Relaxed structures: P21/c SrNb2O6(010) on Fm-3m PbSe(110)

1 cell of SrNb2O6(010) on 3 of PbSe(110), with [100] along [1-1-2]; the film is strained by −2.0% and −3.3% in the plane and +2.9% along its normal. The learned potential PET-MAD placed the film on the substrate, for up to three pairs of terminations. DFT then relaxed up to 6 Å on each side of the interface, with the rest of the substrate held and the rest of the film rigid, and the same atoms of each slab alone.

The interface (28 Nb, 84 O, 33 Pb, 33 Se and 14 Sr atoms), relaxed in r2SCAN+rVV10:
192
Lattice="4.3452 6.145 0 -8.6904 6.145 0 0 0 57.6" pbc="T T F"
Pb 0.002 0.197 7.196
Se -0.003 2.987 7.158
Pb -4.344 6.342 7.196
Pb 0.002 6.342 7.196
Se -4.348 9.132 7.158
Se -0.003 9.132 7.158
Pb -2.175 3.083 9.102
Pb 2.17 3.083 9.102
Se -6.516 6.138 9.126
Se -2.171 6.138 9.126
Se 2.174 6.138 9.126
Pb -2.175 9.228 9.102
Pb 0.001 0.026 11.509
Se 0.002 3.039 11.51
Pb -4.344 6.171 11.509
Pb 0.001 6.171 11.509
Se -4.343 9.184 11.51
Se 0.002 9.185 11.51
Pb -2.173 3.072 13.592
Pb 2.173 3.073 13.592
Se -6.518 6.145 13.592
Se -2.173 6.145 13.592
Se 2.173 6.145 13.592
Pb -2.173 9.217 13.592
Pb 0 0 15.764
Se -4.345 3.072 15.764
Se 0 3.072 15.764
Pb -4.345 6.145 15.764
Pb 0 6.145 15.764
Se -4.345 9.217 15.764
Pb -2.173 3.072 17.937
Pb 2.173 3.073 17.937
Se -6.518 6.145 17.937
Se -2.173 6.145 17.937
Se 2.173 6.145 17.937
Pb -2.173 9.217 17.937
Pb 0 0 20.109
Se -4.345 3.072 20.109
Se 0 3.072 20.109
Pb -4.345 6.145 20.109
Pb 0 6.145 20.109
Se -4.345 9.217 20.109
Pb -2.173 3.072 22.282
Pb 2.173 3.073 22.282
Se -6.518 6.145 22.282
Se -2.173 6.145 22.282
Se 2.173 6.145 22.282
Pb -2.173 9.217 22.282
Se -0.008 3.091 24.337
Se -4.32 3.099 24.384
Pb -4.343 6.078 24.383
Pb -0.003 6.117 24.372
Se -4.307 9.224 24.401
Pb -4.317 12.253 24.373
Pb -2.094 3.071 26.738
Se -6.527 6.139 26.661
Se 2.09 6.163 26.672
Pb -6.505 9.181 26.665
Pb -2.174 9.2 26.73
Se -2.143 6.151 26.796
Se -4.376 9.323 28.519
Pb 0.007 6.072 28.618
Pb -4.32 12.124 28.589
Se 0.038 3.131 28.745
Se -4.161 3.021 28.766
Pb -4.399 5.983 28.937
O -5.853 4.686 30.687
O -3.547 7.651 30.871
O -3.031 5.042 30.961
O -8.303 6.255 31.4
O -0.828 7.949 31.523
O -6.02 9.508 31.489
Nb -4.186 3.513 31.607
Sr -0.022 2.869 31.838
Nb -2.131 6.555 31.846
Nb -6.854 5.353 32.097
Nb -4.699 8.475 32.153
Sr 2.462 5.701 32.37
O -5.676 6.842 32.381
O -2.71 2.785 32.523
O -0.863 5.339 32.632
O -3.403 9.849 32.69
O -5.014 4.233 33.1
O -2.992 7.038 33.37
O -0.732 1.41 33.667
O 1.107 4.003 33.681
O 0.917 6.8 33.974
O -7.116 5.801 34.238
O -5.18 8.558 34.222
Nb -2.495 2.248 34.632
Nb -0.276 5.384 34.637
O 3.317 5.102 34.737
Sr -2.096 8.963 34.71
O -1.511 3.897 34.872
Sr -4.703 6.137 34.991
Nb 0.141 0.465 35.083
Nb 2.26 3.485 35.098
O -3.974 2.87 35.615
O 1.083 2.067 35.727
O -1.31 6.57 35.66
O -1.63 1.385 36.079
O 0.845 4.832 36.088
O -5.943 4.402 36.525
O -3.448 7.926 36.519
O -3.307 5.174 36.905
O -8.301 5.952 36.998
O -5.676 9.648 36.981
Sr -0.388 3.116 37.543
Nb -4.254 3.541 37.569
Nb -2.132 6.551 37.56
O -5.734 6.909 37.6
Nb -6.794 5.348 37.938
O -0.97 8.126 37.906
Nb -4.57 8.484 37.948
Sr 2.375 5.77 37.957
O -2.744 2.933 38.506
O -1.02 5.383 38.521
O -3.388 9.855 38.602
O -5.101 4.484 38.985
O -3.253 7.104 38.988
O -0.756 1.411 39.397
O 1.093 4.033 39.391
O 0.954 6.785 39.776
O -7.087 6.009 39.872
O -5.37 8.457 39.853
Nb -2.448 2.277 40.44
Nb -0.223 5.413 40.429
Sr -1.967 8.844 40.42
O 3.377 5.05 40.472
Nb 0.088 0.457 40.809
Nb 2.204 3.468 40.822
O -1.388 3.836 40.777
Sr -4.731 6.191 40.835
O -3.956 2.88 41.383
O -1.332 6.574 41.399
O 1.035 2.101 41.477
O -1.6 1.327 41.853
O 0.899 4.851 41.857
O -5.943 4.402 42.272
O -3.448 7.926 42.267
O -3.307 5.174 42.652
O -8.301 5.952 42.746
O -5.676 9.648 42.728
Sr -0.388 3.116 43.291
Nb -4.254 3.541 43.316
Nb -2.132 6.551 43.307
O -5.734 6.909 43.348
Nb -6.794 5.348 43.686
Sr 2.375 5.77 43.705
O -0.97 8.126 43.653
Nb -4.57 8.484 43.695
O -2.744 2.933 44.253
O -1.02 5.383 44.269
O -3.388 9.855 44.349
O -5.101 4.484 44.733
O -3.253 7.104 44.735
O -0.74 1.343 45.172
O 1.164 4.044 45.171
O 0.897 6.816 45.512
O -7.075 6.029 45.627
O -5.367 8.456 45.617
Nb -2.508 2.267 46.161
Nb -0.286 5.41 46.163
Sr -1.998 8.864 46.284
O -1.345 3.793 46.477
O 3.463 5.003 46.471
Sr -4.479 6.006 46.536
Nb 0.152 0.495 46.627
Nb 2.261 3.479 46.624
O -3.929 3.065 47.062
O -1.52 6.472 47.065
O 1.017 2.124 47.267
O -1.655 1.354 47.58
O 0.85 4.895 47.582
O -6.063 4.679 47.957
O -3.758 7.942 47.957
O -3.163 5.078 48.597
O -8.358 6.142 48.7
O -5.895 9.622 48.698
Sr -0.57 3.244 48.865
O -1.108 8.234 48.895
Nb -4.164 3.478 49.194
Nb -1.99 6.553 49.195
Sr 2.156 5.926 49.273
Nb -6.797 5.286 49.496
Nb -4.577 8.429 49.495
O -2.786 2.523 49.894
O -0.629 5.573 49.895
O -5.941 7.043 49.87
O -3.657 10.038 50.203
O -5.223 4.384 50.442
O -3.195 7.253 50.443

The strained slab of P21/c SrNb2O6(010) alone (28 Nb, 84 O and 14 Sr atoms), relaxed in r2SCAN+rVV10:
126
Lattice="4.3452 6.145 0 -8.6904 6.145 0 0 0 33.6" pbc="T T F"
O -5.819 4.506 6.978
O -3.492 7.796 6.978
O -3.041 5.009 7.213
O -8.239 6.378 7.554
O -0.736 7.988 7.553
O -6.064 9.454 7.552
Nb -4.252 3.613 7.912
Nb -2.127 6.615 7.913
Sr -0.079 2.914 8.115
Nb -4.693 8.48 8.249
Nb -6.864 5.41 8.25
O -5.565 6.794 8.534
Sr 2.574 5.648 8.565
O -2.696 2.799 8.77
O -0.844 5.42 8.772
O -3.524 9.96 8.839
O -5 4.218 9.448
O -2.948 7.118 9.45
O -0.706 1.412 9.838
O 1.129 4.008 9.836
O 0.98 6.774 10.148
O -7.114 5.844 10.368
O -5.185 8.569 10.364
Nb -2.499 2.266 10.789
Nb -0.269 5.418 10.793
O 3.349 5.099 10.931
Sr -2.2 9.023 10.897
O -1.473 3.901 11.02
Sr -4.688 6.171 11.151
Nb 0.149 0.493 11.271
Nb 2.275 3.496 11.268
O -3.962 2.861 11.803
O -1.321 6.587 11.812
O 1.109 2.075 11.914
O -1.594 1.393 12.243
O 0.851 4.845 12.246
O -5.935 4.409 12.698
O -3.439 7.933 12.693
O -3.298 5.181 13.079
O -8.293 5.96 13.172
O -5.668 9.656 13.155
Sr -0.38 3.123 13.717
Nb -4.245 3.549 13.742
Nb -2.124 6.558 13.733
O -5.725 6.917 13.774
Nb -6.785 5.356 14.112
Sr 2.384 5.778 14.131
O -0.962 8.134 14.079
Nb -4.561 8.492 14.121
O -2.735 2.941 14.679
O -1.012 5.391 14.695
O -3.38 9.863 14.776
O -5.092 4.491 15.159
O -3.245 7.112 15.162
O -0.747 1.419 15.57
O 1.101 4.041 15.565
O 0.962 6.793 15.95
O -7.078 6.016 16.045
O -5.361 8.465 16.027
Nb -2.439 2.285 16.614
O 3.386 5.058 16.645
Nb -0.215 5.421 16.603
Sr -1.959 8.852 16.594
Nb 0.096 0.465 16.982
Nb 2.213 3.476 16.996
O -1.38 3.843 16.95
Sr -4.723 6.199 17.009
O -3.948 2.887 17.556
O -1.324 6.581 17.572
O 1.043 2.109 17.651
O -1.591 1.335 18.027
O 0.907 4.859 18.031
O -5.935 4.409 18.445
O -3.439 7.933 18.44
O -3.298 5.181 18.826
O -8.293 5.96 18.919
O -5.668 9.656 18.902
Sr -0.38 3.123 19.464
Nb -4.245 3.549 19.49
Nb -2.124 6.558 19.481
O -5.725 6.917 19.521
O -0.962 8.134 19.827
Nb -6.785 5.356 19.86
Sr 2.384 5.778 19.878
Nb -4.561 8.492 19.869
O -2.735 2.941 20.427
O -1.012 5.391 20.442
O -3.38 9.863 20.523
O -5.092 4.491 20.906
O -3.245 7.112 20.909
O -0.731 1.351 21.346
O 1.173 4.051 21.345
O 0.905 6.824 21.686
O -7.067 6.037 21.8
O -5.358 8.463 21.791
Nb -2.5 2.274 22.335
Nb -0.277 5.417 22.337
Sr -1.99 8.872 22.458
O 3.471 5.01 22.644
O -1.337 3.801 22.65
Sr -4.471 6.014 22.71
Nb 0.161 0.503 22.8
Nb 2.27 3.487 22.798
O -3.921 3.073 23.235
O -1.512 6.479 23.238
O 1.025 2.131 23.441
O -1.647 1.362 23.753
O 0.859 4.903 23.756
O -6.055 4.687 24.131
O -3.75 7.95 24.13
O -3.154 5.086 24.771
O -8.35 6.15 24.873
O -5.887 9.63 24.872
Sr -0.562 3.251 25.038
O -1.1 8.242 25.068
Nb -4.156 3.486 25.368
Sr 2.164 5.934 25.446
Nb -1.982 6.56 25.369
Nb -6.789 5.294 25.67
Nb -4.568 8.436 25.669
O -5.933 7.051 26.044
O -2.777 2.531 26.068
O -0.621 5.581 26.068
O -3.649 10.046 26.376
O -5.215 4.392 26.615
O -3.187 7.261 26.616
